Relaxed structures: Pbca PdSe2(001) on Pa-3 RuS2(100)

1 cell of PdSe2(001) on 1 of RuS2(100), with [100] along [010]; the film is strained by −2.8% and −4.8% in the plane and +7.5% along its normal. The learned potential PET-MAD placed the film on the substrate, for up to three pairs of terminations. DFT then relaxed up to 6 Å on each side of the interface, with the rest of the substrate held and the rest of the film rigid, and the same atoms of each slab alone.

The interface (12 Pd, 16 Ru, 32 S and 24 Se atoms), relaxed in r2SCAN+rVV10:
84
Lattice="5.6178 0 0 0 5.6178 0 0 0 60.48" pbc="T T F"
S 4.988 0.564 7.657
S 3.441 3.375 7.661
Ru 5.586 2.696 8.358
Ru 2.845 5.503 8.36
S 2.179 2.099 8.863
S 0.631 4.908 8.865
S 4.995 2.156 10.428
S 3.435 4.965 10.431
Ru 2.824 2.804 11.072
Ru 5.607 5.613 11.071
S 2.17 0.631 11.712
S 0.641 3.44 11.711
S 4.989 0.629 13.255
S 3.438 3.438 13.255
Ru 2.809 0 13.884
Ru 0 2.809 13.884
S 2.18 2.18 14.512
S 0.629 4.989 14.512
S 4.989 2.18 16.064
S 3.438 4.989 16.064
Ru 0 0 16.692
Ru 2.809 2.809 16.692
S 2.18 0.629 17.321
S 0.629 3.438 17.321
S 4.989 0.629 18.872
S 3.438 3.438 18.872
Ru 2.809 0 19.501
Ru 0 2.809 19.501
S 2.18 2.18 20.13
S 0.629 4.989 20.13
S 4.989 2.18 21.681
S 3.438 4.989 21.681
Ru 0 0 22.31
Ru 2.809 2.809 22.31
S 2.18 0.629 22.939
S 0.629 3.438 22.939
S 4.983 0.629 24.487
S 3.443 3.438 24.487
Ru 5.615 2.802 25.115
Ru 2.811 5.611 25.116
S 2.185 2.177 25.747
S 0.623 4.986 25.747
S 5.002 2.156 27.315
S 3.424 4.966 27.316
Ru 2.796 2.764 27.92
Ru 0.011 5.573 27.92
S 2.16 0.61 28.496
S 0.647 3.419 28.496
Se 5.004 0.439 30.304
Se 3.42 3.248 30.304
Pd 0.065 2.625 31.053
Pd 2.741 5.434 31.052
Se 2.224 1.981 31.962
Se 0.582 4.79 31.961
Se 5.023 1.912 34.497
Se 3.391 4.721 34.5
Pd 2.807 2.539 35.32
Pd 5.612 5.349 35.318
Se 2.212 0.347 36.138
Se 0.572 3.16 36.139
Se 5.027 0.354 38.662
Se 3.389 3.166 38.657
Pd 0.001 2.545 39.483
Pd 2.81 5.351 39.482
Se 2.233 1.922 40.303
Se 0.594 4.737 40.302
Se 5.036 1.917 42.821
Se 3.396 4.731 42.826
Pd 2.807 2.539 43.647
Pd 5.612 5.349 43.646
Se 2.212 0.347 44.465
Se 0.572 3.16 44.466
Se 5.027 0.354 46.99
Se 3.389 3.166 46.984
Pd 0.001 2.545 47.81
Pd 2.81 5.351 47.81
Se 2.226 1.926 48.617
Se 0.584 4.735 48.616
Se 5.017 1.944 51.175
Se 3.386 4.752 51.176
Pd 2.784 2.56 51.964
Pd 0.001 5.371 51.962
Se 2.215 0.378 52.803
Se 0.569 3.189 52.802

The strained slab of Pbca PdSe2(001) alone (12 Pd and 24 Se atoms), relaxed in r2SCAN+rVV10:
36
Lattice="5.6178 0 0 0 5.6178 0 0 0 35.84" pbc="T T F"
Se 5.026 0.395 6.695
Se 3.393 3.204 6.695
Pd 5.598 2.565 7.547
Pd 2.821 5.374 7.547
Se 2.218 1.946 8.327
Se 0.583 4.756 8.328
Se 5.019 1.917 10.858
Se 3.387 4.726 10.861
Pd 2.802 2.545 11.679
Pd 5.608 5.354 11.677
Se 2.207 0.352 12.497
Se 0.568 3.166 12.498
Se 5.022 0.359 15.021
Se 3.384 3.172 15.016
Pd 5.614 2.551 15.842
Pd 2.805 5.357 15.841
Se 2.228 1.928 16.662
Se 0.589 4.743 16.661
Se 5.032 1.922 19.18
Se 3.392 4.737 19.186
Pd 2.802 2.545 20.007
Pd 5.608 5.354 20.005
Se 2.207 0.352 20.824
Se 0.568 3.166 20.826
Se 5.022 0.359 23.349
Se 3.384 3.172 23.344
Pd 5.614 2.551 24.17
Pd 2.805 5.357 24.169
Se 2.221 1.932 24.976
Se 0.579 4.741 24.975
Se 5.013 1.95 27.534
Se 3.382 4.758 27.535
Pd 2.779 2.565 28.323
Pd 5.614 5.376 28.321
Se 2.211 0.383 29.162
Se 0.565 3.195 29.161
